Relaxed point defects in Ba11Sb4Te5 (Cc)

Each is one defect in a periodic cell, named by the atoms that it adds and removes. Nearby atoms may have rearranged, and its site needn't be the most stable one. Unless it was free, the lattice is the bulk crystal's, which may come from another functional.

Sb in place of one Ba atom (Ba43Sb17Te20, charge +1), relaxed in r2SCAN+rVV10:
80
Lattice="0 -14.6546 0 12.8064 -7.3273 0.0795 0.1124 0 17.9587" pbc="T T T"
Te 6.864 -6.67 0.783
Sb 2.068 -5.565 0.755
Sb 3.743 -10.168 0.863
Ba 4.842 -13.559 1.027
Ba 11.262 -12.024 1.056
Ba 0.037 -14.224 1.413
Sb 7.958 -11.963 2.051
Te 6.26 -16.402 2.27
Te 11.081 -15.372 2.396
Ba 2.712 -2.638 2.457
Sb 1.793 -10.982 2.829
Ba 4.232 -7.286 2.836
Ba 9.186 -8.745 2.897
Sb 2.695 -13.542 3.824
Te 12.328 -10.056 3.818
Ba 7.193 -4.639 3.845
Te 10.544 -20.431 3.99
Ba 0.651 -6.181 4.036
Ba 5.411 -10.967 4.096
Ba 8.626 -14.286 4.503
Sb 2.214 -9.212 5.09
Ba 11.419 -17.394 5.226
Sb 3.784 -4.588 5.194
Te 6.912 -8.047 5.343
Ba 4.9 -15.794 5.504
Ba 12.815 -7.391 5.979
Sb 8.029 -17.319 6.499
Te 6.351 -12.935 6.799
Te 11.283 -13.804 6.851
Ba 2.817 -12.054 7.082
Ba 1.025 -3.699 7.07
Ba 4.236 -7.338 7.35
Ba 9.195 -5.894 7.398
Te 12.336 -19.186 8.241
Sb 2.692 -15.573 8.191
Ba 7.238 -10.026 8.376
Te 10.711 -9.033 8.394
Ba 5.293 -3.665 8.477
Ba 0.621 -8.447 8.596
Ba 8.66 -15.021 8.931
Sb 3.808 -10.071 9.677
Sb 2.131 -5.542 9.726
Te 6.909 -6.614 9.796
Ba 4.881 -13.558 10.034
Ba 11.311 -12.054 10.046
Ba 0.105 -14.601 10.311
Sb 8.016 -11.975 11.06
Te 6.364 -16.394 11.244
Te 11.252 -15.522 11.355
Ba 2.814 -2.638 11.499
Ba 1.048 -10.98 11.566
Ba 4.233 -7.325 11.82
Ba 9.22 -8.716 11.87
Sb 2.697 -13.738 12.724
Te 10.72 -20.271 12.798
Te 12.34 -10.124 12.786
Ba 7.245 -4.616 12.821
Ba 5.276 -10.972 12.981
Ba 0.717 -6.248 13.099
Ba 8.66 -14.298 13.463
Sb 3.838 -4.571 14.196
Sb 2.17 -9.172 14.26
Te 6.938 -8.048 14.295
Ba 11.32 -17.228 14.51
Ba 4.871 -15.768 14.528
Ba 12.886 -7.391 14.863
Sb 8.017 -17.324 15.527
Te 6.356 -12.876 15.754
Te 11.32 -13.832 15.907
Ba 2.8 -12.1 15.955
Ba 1.058 -3.673 16.07
Ba 4.196 -7.311 16.28
Ba 9.227 -5.938 16.3
Te 12.31 -19.237 17.075
Sb 2.687 -15.548 17.269
Ba 7.44 -10.015 17.274
Te 10.827 -8.955 17.443
Ba 5.33 -3.692 17.463
Ba 0.68 -8.661 17.827
Ba 8.679 -14.99 17.924

Sb in place of one Ba atom (Ba43Sb17Te20, charge -3), loosely relaxed in r2SCAN+rVV10:
80
Lattice="0 -14.6546 0 12.8064 -7.3273 0.0795 0.1124 0 17.9587" pbc="T T T"
Ba 0.676 -8.77 0.027
Sb 4.139 -9.835 0.456
Te 6.891 -6.561 0.822
Sb 2.038 -5.556 0.785
Ba 4.731 -13.533 1.097
Ba 11.249 -12.054 1.098
Ba 0.104 -14.099 1.413
Sb 2.253 -11.433 1.966
Sb 7.921 -11.996 2.071
Te 6.277 -16.404 2.283
Te 11.062 -15.368 2.414
Ba 2.65 -2.568 2.548
Ba 4.19 -7.318 2.848
Ba 9.119 -8.798 2.875
Ba 5.025 -10.999 3.942
Te 12.215 -10.176 3.89
Ba 7.177 -4.622 3.879
Te 10.49 -20.521 3.984
Sb 2.583 -13.938 3.961
Ba 0.678 -6.242 4.12
Ba 8.611 -14.289 4.52
Ba 11.721 -17.548 5.016
Sb 3.83 -4.542 5.22
Te 6.882 -8.094 5.332
Sb 2.182 -9.044 5.37
Ba 4.88 -15.776 5.549
Ba 12.82 -7.471 5.962
Sb 8.126 -17.339 6.525
Te 6.318 -12.9 6.779
Te 11.227 -13.679 6.903
Ba 2.798 -12.047 7.015
Ba 1.069 -3.688 7.076
Ba 4.245 -7.279 7.351
Ba 9.223 -5.909 7.354
Te 12.338 -19.22 8.251
Sb 2.705 -15.608 8.311
Ba 7.196 -10.026 8.356
Te 10.682 -9.037 8.466
Ba 0.646 -8.449 8.491
Ba 5.338 -3.652 8.462
Ba 8.663 -14.987 8.907
Sb 3.829 -10.092 9.719
Te 6.948 -6.594 9.82
Sb 2.111 -5.525 9.77
Ba 4.866 -13.533 10.044
Ba 11.318 -12.055 10.079
Ba 0.118 -14.591 10.327
Sb 8.006 -11.953 11.092
Te 6.378 -16.38 11.245
Te 11.24 -15.511 11.349
Ba 2.8 -2.621 11.506
Ba 1.049 -10.956 11.55
Ba 4.227 -7.338 11.799
Ba 9.221 -8.699 11.854
Te 10.711 -20.265 12.781
Sb 2.702 -13.707 12.755
Te 12.333 -10.1 12.818
Ba 7.221 -4.607 12.84
Ba 5.227 -10.991 13.065
Ba 0.716 -6.254 13.11
Ba 8.644 -14.327 13.453
Sb 2.151 -9.161 14.233
Sb 3.827 -4.534 14.163
Te 6.943 -8.036 14.264
Ba 11.311 -17.197 14.511
Ba 4.845 -15.761 14.54
Ba 0.116 -14.666 14.819
Sb 7.999 -17.335 15.533
Te 6.403 -12.944 15.741
Te 11.309 -13.85 15.921
Ba 1.046 -3.688 16.098
Ba 2.822 -12.018 16.178
Ba 4.201 -7.246 16.236
Ba 9.193 -5.973 16.285
Te 12.217 -19.243 16.968
Sb 2.698 -15.6 17.247
Ba 7.44 -10.067 17.251
Te 10.849 -8.961 17.444
Ba 5.29 -3.668 17.522
Ba 8.629 -14.973 17.944

Sb in place of one Ba atom (Ba43Sb17Te20, charge -5), loosely relaxed in r2SCAN+rVV10:
80
Lattice="0 -14.6546 0 12.8064 -7.3273 0.0795 0.1124 0 17.9587" pbc="T T T"
Te 6.27 -6.24 0.501
Sb 3.753 -10.054 0.745
Sb 1.864 -5.463 0.793
Ba 4.749 -13.631 1.096
Ba 10.76 -11.1 1.334
Ba 12.302 -7.39 1.551
Sb 9.07 -8.112 1.891
Sb 7.805 -12.412 1.974
Te 6.337 -16.579 2.274
Te 11.202 -15.722 2.481
Ba 2.723 -2.608 2.545
Ba 1.061 -11.081 2.649
Ba 4.128 -7.223 2.829
Ba 7.658 -5.086 3.508
Sb 2.713 -13.787 3.827
Ba 5.726 -10.693 3.903
Ba 0.562 -6.189 3.988
Te 12.458 -10.141 4.112
Te 11.04 -20.06 4.201
Ba 8.59 -14.508 4.413
Sb 3.855 -4.593 5.23
Sb 2.127 -9.089 5.281
Ba 4.934 -15.85 5.489
Te 7.064 -7.961 5.55
Ba 11.387 -17.161 5.732
Ba 0.172 -14.729 5.921
Sb 8.039 -17.417 6.552
Te 6.433 -12.9 6.743
Te 11.239 -13.742 6.92
Ba 2.924 -12.01 6.921
Ba 1.133 -3.714 7.089
Ba 4.272 -7.329 7.296
Ba 9.289 -5.946 7.401
Sb 2.812 -15.606 8.263
Te 12.465 -19.195 8.393
Ba 7.306 -9.993 8.403
Te 10.772 -9.028 8.501
Ba 5.366 -3.75 8.478
Ba 0.786 -8.418 8.589
Ba 8.639 -15.013 8.915
Sb 3.886 -10.093 9.702
Sb 2.191 -5.56 9.777
Te 7.034 -6.616 9.918
Ba 4.952 -13.54 10.006
Ba 11.357 -12.057 10.048
Ba 0.213 -14.637 10.331
Sb 8.077 -11.984 11.115
Te 6.429 -16.424 11.269
Te 11.264 -15.55 11.333
Ba 1.087 -10.996 11.531
Ba 2.945 -2.642 11.468
Ba 4.293 -7.362 11.837
Ba 9.329 -8.781 12.144
Te 12.536 -10.111 12.636
Sb 2.8 -13.705 12.697
Te 10.795 -20.25 12.766
Ba 7.266 -4.683 12.956
Ba 5.318 -11.006 13.067
Ba 0.729 -6.254 13.059
Ba 8.649 -14.376 13.492
Sb 3.817 -4.573 14.138
Sb 2.1 -9.19 14.207
Te 6.849 -8.062 14.329
Ba 11.319 -17.329 14.575
Ba 4.852 -15.716 14.557
Ba 0.167 -14.627 14.774
Sb 8.044 -17.353 15.543
Te 11.291 -13.856 15.791
Te 6.397 -12.894 15.783
Ba 0.933 -3.73 16.033
Ba 2.84 -12.021 16.086
Te 10.75 -9.297 16.338
Ba 4.098 -7.297 16.283
Ba 9.202 -6.166 16.74
Sb 2.554 -15.549 17.23
Te 12.351 -19.215 17.323
Ba 5.165 -3.433 17.365
Ba 7.274 -9.838 17.603
Ba 0.655 -8.39 17.662
Ba 8.799 -15.057 17.976

Sb in place of one Ba atom (Ba43Sb17Te20, charge -2, atomic moments summing to 0.4 μB), relaxed in r2SCAN+rVV10:
80
Lattice="0 -14.6546 0 12.8064 -7.3273 0.0795 0.1124 0 17.9587" pbc="T T T"
Ba 0.651 -8.742 0.013
Sb 4.105 -9.911 0.595
Te 6.872 -6.616 0.819
Sb 2.041 -5.563 0.79
Ba 4.768 -13.564 1.041
Ba 11.254 -12.05 1.106
Ba 0.072 -14.194 1.377
Sb 2.121 -11.501 1.933
Sb 7.917 -11.983 2.078
Te 6.272 -16.41 2.269
Te 11.062 -15.359 2.417
Ba 2.679 -2.593 2.519
Ba 9.128 -8.783 2.888
Ba 4.19 -7.276 2.898
Sb 2.661 -13.757 3.904
Te 12.263 -10.116 3.861
Ba 7.193 -4.623 3.866
Te 10.518 -20.499 3.989
Ba 5.067 -10.966 3.973
Ba 0.671 -6.233 4.123
Ba 8.607 -14.283 4.523
Ba 11.679 -17.503 5.064
Sb 3.818 -4.522 5.221
Te 6.885 -8.071 5.341
Sb 2.187 -9.045 5.35
Ba 4.892 -15.764 5.525
Ba 0.051 -0.098 5.874
Sb 8.099 -17.326 6.513
Te 6.313 -12.888 6.778
Te 11.225 -13.699 6.892
Ba 2.809 -11.994 7.054
Ba 1.05 -3.689 7.084
Ba 4.239 -7.273 7.366
Ba 9.216 -5.899 7.364
Te 12.338 -19.211 8.252
Sb 2.701 -15.587 8.261
Ba 7.199 -10.018 8.366
Te 10.703 -9.031 8.436
Ba 0.657 -8.433 8.504
Ba 5.327 -3.648 8.463
Ba 8.663 -14.994 8.915
Sb 3.833 -10.075 9.733
Te 6.94 -6.591 9.819
Sb 2.119 -5.517 9.768
Ba 4.867 -13.535 10.037
Ba 11.315 -12.055 10.072
Ba 0.119 -14.59 10.322
Sb 8.006 -11.965 11.082
Te 6.368 -16.383 11.244
Te 11.247 -15.515 11.352
Ba 2.806 -2.622 11.507
Ba 1.052 -10.954 11.564
Ba 4.23 -7.331 11.818
Ba 9.219 -8.707 11.858
Te 10.713 -20.271 12.783
Sb 2.705 -13.711 12.753
Te 12.337 -10.111 12.81
Ba 7.222 -4.61 12.838
Ba 5.224 -11.001 13.047
Ba 0.721 -6.262 13.11
Ba 8.651 -14.33 13.452
Sb 3.833 -4.558 14.178
Sb 2.154 -9.173 14.265
Te 6.934 -8.049 14.275
Ba 11.307 -17.21 14.516
Ba 4.847 -15.778 14.531
Ba 0.113 -0.022 14.805
Sb 7.998 -17.337 15.533
Te 6.395 -12.948 15.735
Te 11.316 -13.86 15.925
Ba 1.043 -3.705 16.088
Ba 2.814 -12.044 16.169
Ba 4.198 -7.288 16.274
Ba 9.187 -5.978 16.289
Te 12.216 -19.256 16.983
Sb 2.698 -15.618 17.24
Ba 7.439 -10.08 17.253
Te 10.83 -8.985 17.425
Ba 5.292 -3.689 17.495
Ba 8.647 -14.982 17.938

Sb in place of one Ba atom (Ba43Sb17Te20, charge -4, atomic moments summing to 0.4 μB), loosely relaxed in r2SCAN+rVV10:
80
Lattice="0 -14.6546 0 12.8064 -7.3273 0.0795 0.1124 0 17.9587" pbc="T T T"
Te 6.436 -6.311 0.503
Sb 3.785 -10.06 0.737
Sb 1.958 -5.479 0.795
Ba 4.749 -13.639 1.098
Ba 10.87 -11.383 1.261
Ba 12.181 -7.417 1.503
Sb 7.826 -12.408 1.964
Sb 8.763 -7.984 1.957
Te 6.32 -16.569 2.274
Te 11.224 -15.645 2.466
Ba 2.704 -2.576 2.542
Ba 1.069 -11.073 2.637
Ba 4.223 -7.252 2.84
Ba 7.565 -4.969 3.629
Sb 2.692 -13.787 3.813
Ba 5.741 -10.695 3.908
Te 12.374 -10.12 4.034
Ba 0.626 -6.186 4.003
Te 10.998 -20.049 4.167
Ba 8.598 -14.491 4.423
Sb 3.843 -4.578 5.216
Sb 2.16 -9.094 5.262
Ba 4.919 -15.829 5.493
Te 7.046 -7.951 5.574
Ba 11.399 -17.163 5.715
Ba 0.146 -14.711 5.896
Sb 8.039 -17.398 6.56
Te 6.423 -12.893 6.73
Te 11.257 -13.741 6.913
Ba 2.923 -12.01 6.919
Ba 1.109 -3.697 7.074
Ba 4.262 -7.32 7.305
Ba 9.284 -5.943 7.416
Sb 2.793 -15.603 8.262
Te 12.469 -19.187 8.395
Ba 7.3 -9.999 8.404
Te 10.772 -9.035 8.495
Ba 5.356 -3.74 8.474
Ba 0.781 -8.424 8.587
Ba 8.647 -15.002 8.925
Sb 3.873 -10.098 9.71
Sb 2.178 -5.546 9.775
Te 7.019 -6.611 9.911
Ba 4.944 -13.542 10.004
Ba 11.359 -12.055 10.056
Ba 0.201 -14.631 10.335
Sb 8.076 -11.988 11.11
Te 6.417 -16.418 11.267
Te 11.273 -15.551 11.35
Ba 1.08 -10.995 11.537
Ba 2.922 -2.639 11.481
Ba 4.287 -7.357 11.835
Ba 9.311 -8.76 12.058
Sb 2.799 -13.7 12.709
Te 12.504 -10.097 12.668
Te 10.781 -20.257 12.825
Ba 7.256 -4.671 12.924
Ba 5.323 -11.013 13.055
Ba 0.727 -6.246 13.074
Ba 8.653 -14.368 13.493
Sb 3.828 -4.585 14.146
Sb 2.114 -9.189 14.221
Te 6.892 -8.072 14.32
Ba 11.33 -17.308 14.586
Ba 4.853 -15.736 14.561
Ba 0.186 -14.646 14.778
Sb 8.037 -17.363 15.535
Te 11.289 -13.824 15.846
Te 6.393 -12.915 15.778
Ba 0.977 -3.735 16.047
Ba 2.844 -12.033 16.086
Ba 4.158 -7.324 16.279
Te 10.783 -9.269 16.516
Ba 9.232 -6.093 16.567
Sb 2.565 -15.557 17.245
Te 12.356 -19.218 17.334
Ba 5.173 -3.499 17.4
Ba 7.291 -9.935 17.542
Ba 0.694 -8.389 17.662
Ba 8.781 -15.093 17.981

Ba in place of one Te atom (Ba45Sb16Te19, charge +2), relaxed in r2SCAN+rVV10:
80
Lattice="0 -14.6546 0 12.8064 -7.3273 0.0795 0.1124 0 17.9587" pbc="T T T"
Sb 3.821 -10.024 0.645
Sb 2.052 -5.447 0.702
Ba 4.795 -13.49 0.989
Ba 11.247 -12.003 1.002
Ba 0.054 -14.534 1.266
Te 6.256 -16.376 2.172
Sb 8.049 -11.834 2.236
Te 11.203 -15.512 2.309
Ba 1.001 -10.897 2.482
Ba 9.029 -8.321 2.465
Ba 2.756 -2.555 2.479
Ba 4.307 -7.207 2.647
Sb 2.65 -13.655 3.707
Te 10.674 -20.19 3.826
Te 12.219 -10.001 3.757
Ba 7.171 -4.557 3.821
Ba 5.148 -10.904 3.933
Ba 0.705 -6.199 3.977
Ba 8.469 -14.623 4.227
Sb 3.846 -4.514 5.134
Sb 2.114 -9.067 5.181
Te 7.051 -8.101 5.278
Ba 11.313 -17.221 5.516
Ba 4.814 -15.685 5.509
Ba 9.426 -10.94 5.549
Ba 0.083 -14.602 5.771
Sb 7.983 -17.312 6.512
Te 11.173 -13.681 6.745
Te 6.456 -12.78 6.676
Ba 2.777 -11.967 6.978
Ba 1.098 -3.629 7.018
Ba 4.234 -7.26 7.226
Ba 9.195 -5.894 7.341
Te 12.307 -19.175 8.247
Sb 2.664 -15.498 8.182
Te 10.659 -9.062 8.255
Ba 0.679 -8.354 8.508
Ba 5.256 -3.621 8.462
Ba 6.946 -9.893 8.576
Ba 8.593 -14.933 8.894
Sb 3.717 -10.017 9.667
Sb 2.122 -5.467 9.668
Te 6.93 -6.543 9.784
Ba 4.829 -13.489 9.992
Ba 11.297 -12.017 10.052
Ba 0.067 -14.58 10.277
Sb 7.986 -11.911 11.045
Te 6.343 -16.331 11.191
Te 11.218 -15.481 11.278
Ba 0.958 -10.93 11.511
Ba 2.798 -2.568 11.456
Ba 4.212 -7.272 11.776
Ba 9.199 -8.669 11.909
Sb 2.664 -13.667 12.672
Te 12.326 -10.042 12.727
Te 10.7 -20.236 12.824
Ba 7.223 -4.564 12.79
Ba 5.225 -10.944 12.996
Ba 0.693 -6.197 13.003
Ba 8.627 -14.294 13.383
Sb 3.812 -4.524 14.116
Sb 2.123 -9.097 14.175
Te 6.933 -8.015 14.292
Ba 4.852 -15.715 14.438
Ba 11.3 -17.218 14.497
Ba 0.092 -14.632 14.757
Sb 8.004 -17.29 15.491
Te 6.382 -12.909 15.726
Te 11.251 -13.705 15.803
Ba 2.81 -11.991 15.958
Ba 1.037 -3.624 15.969
Ba 4.232 -7.284 16.226
Ba 9.115 -5.866 16.421
Te 12.329 -19.163 17.238
Sb 2.713 -15.532 17.179
Ba 7.3 -10.058 17.269
Te 10.738 -8.961 17.3
Ba 5.253 -3.64 17.364
Ba 0.736 -8.366 17.478
Ba 8.682 -14.976 17.836

Ba in place of one Te atom (Ba45Sb16Te19, charge +4), relaxed in r2SCAN+rVV10:
80
Lattice="0 -14.6546 0 12.8064 -7.3273 0.0795 0.1124 0 17.9587" pbc="T T T"
Sb 3.829 -9.896 0.764
Sb 2.193 -5.444 0.766
Ba 4.821 -13.536 1.109
Ba 11.205 -11.938 1.168
Ba 12.562 -7.278 1.527
Te 6.294 -16.487 2.245
Sb 7.983 -12.081 2.298
Te 11.236 -15.472 2.37
Ba 0.94 -10.926 2.581
Ba 2.783 -2.525 2.58
Ba 4.156 -7.254 3.009
Sb 2.642 -13.654 3.765
Te 10.687 -20.102 3.94
Te 12.368 -10.048 3.859
Ba 5.153 -10.933 4.049
Ba 7.217 -4.597 4.028
Ba 0.657 -6.153 4.083
Ba 8.518 -14.655 4.379
Sb 3.832 -4.488 5.235
Ba 9.337 -10.607 5.261
Sb 2.082 -9.047 5.262
Te 6.955 -8.048 5.298
Ba 11.308 -17.191 5.616
Ba 4.837 -15.64 5.576
Ba 0.064 -14.557 5.824
Sb 7.966 -17.304 6.641
Te 11.108 -13.549 6.793
Te 6.517 -12.753 6.77
Ba 2.766 -11.936 7.054
Ba 1.073 -3.575 7.07
Ba 4.218 -7.25 7.314
Ba 9.199 -5.861 7.369
Te 12.306 -19.125 8.346
Sb 2.683 -15.459 8.267
Te 10.643 -8.997 8.302
Ba 5.202 -3.586 8.505
Ba 6.99 -9.902 8.621
Ba 0.654 -8.3 8.554
Ba 8.601 -14.906 8.925
Sb 3.744 -9.985 9.744
Te 6.879 -6.466 9.814
Sb 2.072 -5.414 9.758
Ba 4.851 -13.435 10.055
Ba 11.275 -11.969 10.051
Ba 0.114 -14.52 10.294
Te 6.298 -16.312 11.239
Te 11.218 -15.46 11.348
Sb 8.07 -11.78 11.341
Ba 0.956 -10.876 11.548
Ba 2.784 -2.509 11.53
Ba 9.164 -8.323 11.621
Ba 4.177 -7.221 11.79
Sb 2.693 -13.598 12.76
Te 12.251 -9.969 12.79
Te 10.722 -20.153 12.916
Ba 7.172 -4.522 12.855
Ba 0.692 -6.145 13.032
Ba 5.163 -10.884 13.064
Ba 8.497 -14.613 13.313
Sb 2.101 -9.053 14.247
Sb 3.827 -4.479 14.163
Ba 4.846 -15.592 14.542
Te 7.117 -8.091 14.467
Ba 11.348 -17.169 14.599
Ba 9.441 -10.954 14.583
Ba 0.17 -14.581 14.828
Sb 7.993 -17.348 15.602
Te 11.224 -13.655 15.84
Te 6.571 -12.756 15.799
Ba 2.847 -11.931 16.098
Ba 1.094 -3.607 16.091
Ba 4.204 -7.288 16.182
Ba 9.338 -5.857 16.215
Te 10.724 -9.044 17.184
Te 12.367 -19.145 17.315
Sb 2.671 -15.458 17.267
Ba 5.084 -3.454 17.382
Ba 0.766 -8.312 17.598
Ba 7.225 -9.982 17.816
Ba 8.695 -15.004 17.973

Ba in place of one Te atom (Ba45Sb16Te19, charge +3, atomic moments summing to 0.2 μB), relaxed in r2SCAN+rVV10:
80
Lattice="0 -14.6546 0 12.8064 -7.3273 0.0795 0.1124 0 17.9587" pbc="T T T"
Sb 3.775 -9.943 0.773
Sb 2.11 -5.439 0.764
Ba 4.817 -13.514 1.106
Ba 11.208 -11.94 1.159
Ba 12.562 -7.288 1.525
Te 6.296 -16.444 2.248
Sb 7.976 -12.041 2.296
Te 11.217 -15.475 2.363
Ba 0.929 -10.93 2.582
Ba 2.785 -2.519 2.553
Ba 4.226 -7.212 2.886
Sb 2.641 -13.657 3.773
Te 12.374 -10.053 3.863
Ba 7.256 -4.628 3.919
Te 10.716 -20.109 3.955
Ba 5.134 -10.911 4.054
Ba 0.678 -6.168 4.065
Ba 8.511 -14.637 4.364
Sb 2.1 -9.049 5.249
Sb 3.839 -4.493 5.213
Ba 9.341 -10.609 5.265
Te 6.963 -8.055 5.311
Ba 11.312 -17.185 5.615
Ba 4.843 -15.65 5.565
Ba 0.073 -14.568 5.835
Sb 7.963 -17.311 6.601
Te 11.113 -13.551 6.788
Te 6.509 -12.754 6.771
Ba 2.763 -11.934 7.056
Ba 1.08 -3.587 7.062
Ba 4.223 -7.248 7.286
Ba 9.191 -5.862 7.345
Te 12.302 -19.128 8.35
Sb 2.687 -15.468 8.271
Te 10.648 -9.001 8.295
Ba 5.212 -3.592 8.491
Ba 6.987 -9.898 8.618
Ba 0.662 -8.306 8.556
Ba 8.6 -14.917 8.907
Sb 3.743 -9.988 9.749
Te 6.879 -6.46 9.805
Sb 2.086 -5.418 9.758
Ba 4.85 -13.441 10.065
Ba 11.275 -11.973 10.054
Ba 0.111 -14.524 10.304
Te 6.305 -16.321 11.236
Te 11.22 -15.46 11.344
Sb 8.063 -11.791 11.322
Ba 2.792 -2.515 11.544
Ba 0.957 -10.881 11.565
Ba 9.165 -8.315 11.618
Ba 4.196 -7.227 11.807
Sb 2.69 -13.614 12.768
Te 12.252 -9.976 12.787
Te 10.707 -20.155 12.913
Ba 7.203 -4.53 12.863
Ba 0.697 -6.156 13.043
Ba 5.165 -10.887 13.079
Ba 8.499 -14.601 13.307
Sb 3.854 -4.482 14.176
Sb 2.108 -9.052 14.258
Te 7.111 -8.104 14.406
Ba 11.338 -17.203 14.606
Ba 4.849 -15.601 14.587
Ba 9.429 -10.939 14.589
Ba 0.119 -14.571 14.838
Sb 8.003 -17.305 15.584
Te 11.218 -13.655 15.825
Te 6.567 -12.714 15.821
Ba 2.819 -11.938 16.1
Ba 1.113 -3.597 16.08
Ba 4.259 -7.28 16.237
Ba 9.194 -5.864 16.403
Te 10.729 -9.052 17.176
Te 12.329 -19.162 17.329
Sb 2.677 -15.471 17.286
Ba 5.193 -3.56 17.428
Ba 0.757 -8.326 17.589
Ba 7.208 -9.84 17.874
Ba 8.677 -14.957 17.957

Ba in place of one Sb atom (Ba45Sb15Te20, charge +1, atomic moments summing to 0.7 μB), relaxed in r2SCAN+rVV10:
80
Lattice="0 -14.6546 0 12.8064 -7.3273 0.0795 0.1124 0 17.9587" pbc="T T T"
Sb 2.089 -5.55 0.739
Te 6.861 -6.705 0.846
Ba 5.024 -13.601 0.885
Sb 3.682 -10.286 0.922
Ba 11.314 -12.04 1.054
Ba 0.076 -14.665 1.311
Sb 8.062 -11.971 2.011
Te 6.348 -16.433 2.269
Te 11.135 -15.461 2.382
Ba 0.455 -10.821 2.405
Ba 2.787 -2.67 2.53
Ba 9.28 -8.662 2.836
Ba 4.118 -7.352 2.804
Ba 3.061 -12.603 3.77
Te 12.316 -10.123 3.811
Ba 7.22 -4.652 3.838
Te 10.658 -20.243 3.884
Ba 5.747 -10.546 3.977
Ba 0.661 -6.293 4.113
Ba 8.529 -14.322 4.459
Sb 2.13 -9.308 5.186
Sb 3.777 -4.669 5.203
Te 7.094 -7.867 5.411
Ba 4.883 -15.969 5.53
Ba 11.301 -17.278 5.654
Ba 12.786 -7.366 5.935
Te 6.065 -12.841 6.531
Sb 7.97 -17.347 6.565
Te 11.202 -13.808 6.869
Ba 1.006 -3.672 7.042
Ba 2.728 -11.949 7.318
Ba 4.221 -7.391 7.294
Ba 9.21 -5.908 7.474
Sb 2.653 -15.553 8.177
Ba 7.224 -10.069 8.334
Te 12.259 -19.173 8.431
Te 10.715 -9.051 8.385
Ba 5.254 -3.747 8.512
Ba 0.695 -8.395 8.617
Ba 8.681 -15.086 8.998
Sb 2.151 -5.515 9.722
Sb 3.833 -10.054 9.771
Te 6.916 -6.668 9.822
Ba 4.884 -13.598 9.986
Ba 11.315 -12.055 10.043
Ba 0.094 -14.639 10.341
Sb 8 -12.035 10.993
Te 6.357 -16.434 11.237
Te 11.27 -15.551 11.377
Ba 2.82 -2.632 11.514
Ba 1.039 -10.986 11.609
Ba 4.243 -7.313 11.85
Ba 9.22 -8.759 11.872
Sb 2.723 -13.74 12.722
Te 12.353 -10.131 12.795
Ba 7.26 -4.652 12.838
Te 10.737 -20.312 12.875
Ba 5.271 -11.01 12.986
Ba 0.732 -6.247 13.067
Ba 8.657 -14.34 13.422
Sb 3.861 -4.604 14.199
Sb 2.17 -9.164 14.281
Te 6.956 -8.076 14.292
Ba 11.311 -17.286 14.533
Ba 4.895 -15.79 14.505
Ba 0.137 -0.068 14.797
Sb 8.033 -17.358 15.533
Te 6.415 -12.925 15.699
Te 11.278 -13.781 15.831
Ba 1.086 -3.687 16.036
Ba 2.826 -12.082 16.072
Ba 4.284 -7.363 16.313
Ba 9.232 -5.978 16.344
Te 12.322 -19.241 17.234
Sb 2.767 -15.618 17.246
Ba 7.324 -10.049 17.297
Te 10.779 -9.046 17.327
Ba 0.739 -8.409 17.498
Ba 5.328 -3.702 17.476
Ba 8.739 -15.036 17.905

Ba in place of one Sb atom (Ba45Sb15Te20, charge +3), relaxed in r2SCAN+rVV10:
80
Lattice="0 -14.6546 0 12.8064 -7.3273 0.0795 0.1124 0 17.9587" pbc="T T T"
Sb 3.752 -10.071 0.667
Sb 2.06 -5.494 0.727
Te 6.868 -6.553 0.838
Ba 4.802 -13.539 0.988
Ba 11.245 -12.027 1.014
Ba 0.033 -14.6 1.296
Sb 7.941 -11.92 2.005
Te 6.35 -16.347 2.319
Te 11.178 -15.509 2.354
Ba 0.964 -10.954 2.506
Ba 2.748 -2.608 2.489
Ba 9.165 -8.713 2.792
Ba 4.15 -7.329 2.77
Sb 2.633 -13.688 3.722
Te 12.28 -10.083 3.776
Ba 7.199 -4.621 3.797
Te 10.654 -20.229 3.876
Ba 5.162 -10.982 3.92
Ba 0.669 -6.205 4.02
Ba 8.63 -14.154 4.335
Sb 2.045 -9.144 5.229
Te 6.872 -8.099 5.228
Sb 3.87 -4.544 5.171
Ba 4.764 -15.71 5.445
Ba 11.231 -17.193 5.524
Ba 0.098 -0.041 5.755
Te 6.298 -12.922 6.685
Te 11.206 -13.767 6.824
Ba 2.771 -12.036 6.993
Ba 1.004 -3.686 6.997
Ba 9.189 -6.309 7.056
Ba 4.209 -7.344 7.241
Sb 2.668 -15.58 8.197
Te 12.199 -19.229 8.275
Ba 7.209 -10.052 8.302
Te 10.726 -9.092 8.339
Ba 5.147 -3.666 8.415
Ba 0.715 -8.399 8.533
Ba 8.505 -14.661 8.779
Sb 3.88 -10.08 9.627
Sb 2.152 -5.51 9.696
Te 7.09 -6.456 9.765
Ba 4.842 -13.565 9.996
Ba 11.356 -12.026 10.049
Ba 9.478 -18.335 10.229
Ba 0.115 -14.654 10.29
Sb 8.022 -11.967 10.991
Te 6.521 -16.481 11.133
Te 11.201 -15.547 11.267
Ba 1.156 -10.969 11.526
Ba 2.797 -2.614 11.507
Ba 4.279 -7.342 11.735
Ba 9.218 -8.712 11.842
Sb 2.723 -13.741 12.696
Te 10.72 -20.212 12.801
Te 12.337 -10.074 12.762
Ba 5.291 -10.986 12.971
Ba 0.73 -6.238 13.027
Ba 6.948 -4.703 13.092
Ba 8.637 -14.304 13.426
Sb 2.173 -9.126 14.172
Sb 3.756 -4.561 14.193
Te 6.954 -8.053 14.269
Ba 4.878 -15.755 14.503
Ba 11.357 -17.22 14.578
Ba 0.137 -0.025 14.8
Sb 8.033 -17.326 15.523
Te 6.385 -12.913 15.7
Te 11.272 -13.773 15.793
Ba 2.844 -12.024 15.972
Ba 0.999 -3.657 16.037
Ba 4.251 -7.32 16.281
Ba 9.253 -5.91 16.393
Te 12.369 -19.196 17.25
Sb 2.716 -15.569 17.184
Ba 7.266 -10.011 17.265
Te 10.75 -9.01 17.312
Ba 0.745 -8.396 17.523
Ba 5.284 -3.646 17.482
Ba 8.682 -14.973 17.889
